Relaxed point defects in CuPt2Sn2InHf3 (P3m1)

Each is one defect in a periodic cell, named by the atoms that it adds and removes. Nearby atoms may have rearranged, and its site needn't be the most stable one. Unless it was free, the lattice is the bulk crystal's, which may come from another functional.

One Cu vacancy (Cu6Hf21In7Pt14Sn14), relaxed in r2SCAN:
62
Lattice="4.4502 0 -10.8886 2.2251 11.5619 0 0 -7.7079 21.7772" pbc="T T T"
Sn 4.449 -0.002 -8.293
Pt 4.45 2.566 -7.289
Hf 4.45 5.136 -6.359
Sn 4.449 2.566 -4.524
Sn 4.443 10.281 -4.516
Pt 4.448 -2.567 -3.606
Pt 2.218 1.279 -3.606
Pt 4.45 5.138 -3.612
Hf 4.454 0.005 -2.664
Hf 2.226 3.852 -2.668
Hf 4.448 7.708 -2.667
In 4.43 -2.555 -0.814
In 2.219 1.28 -0.816
In 4.45 5.138 -0.831
In 2.225 8.999 -0.816
Cu 4.452 0.005 0.014
Cu 2.222 3.85 0.013
Cu 4.448 7.712 0.013
Hf 2.112 -1.216 0.828
Hf 4.451 2.572 0.86
Hf 2.227 6.421 0.86
Sn 4.439 -0.006 2.626
Sn 2.215 3.845 2.627
Sn 4.449 7.72 2.627
Pt 2.223 -1.284 3.598
Pt 4.452 2.569 3.604
Pt 2.225 6.422 3.601
Hf 4.448 -2.57 4.533
Hf 2.225 1.283 4.534
Hf 4.452 5.138 4.537
Hf 2.224 8.996 4.534
Sn 4.451 -5.148 6.373
Sn 2.225 -1.285 6.364
Sn 4.458 2.572 6.373
Sn 2.228 6.423 6.365
Pt 4.449 -2.573 7.282
Pt 2.228 1.286 7.283
Pt 4.458 5.135 7.283
Hf 2.219 -3.853 8.224
Hf 4.452 -0.005 8.224
Hf 2.226 3.856 8.221
In 4.448 -2.595 10.074
In 2.248 1.295 10.074
In 4.456 5.134 10.073
Cu 2.22 -3.856 10.902
Cu 4.454 -0.003 10.902
Cu 2.23 3.854 10.902
Hf 4.449 -5.274 11.716
Hf 2.225 -1.285 11.745
Hf 4.565 2.636 11.717
Hf 2.222 6.423 11.749
Sn 2.236 -3.863 13.515
Sn 4.45 0.013 13.515
Sn 2.237 3.847 13.516
Pt 2.225 -1.285 14.487
Pt 4.451 2.57 14.491
Pt 2.225 6.423 14.492
Hf 2.226 -6.425 15.426
Hf 2.227 1.287 15.425
Sn 2.224 -1.283 17.253
Pt 2.225 1.294 18.171
Hf 2.225 3.855 19.209
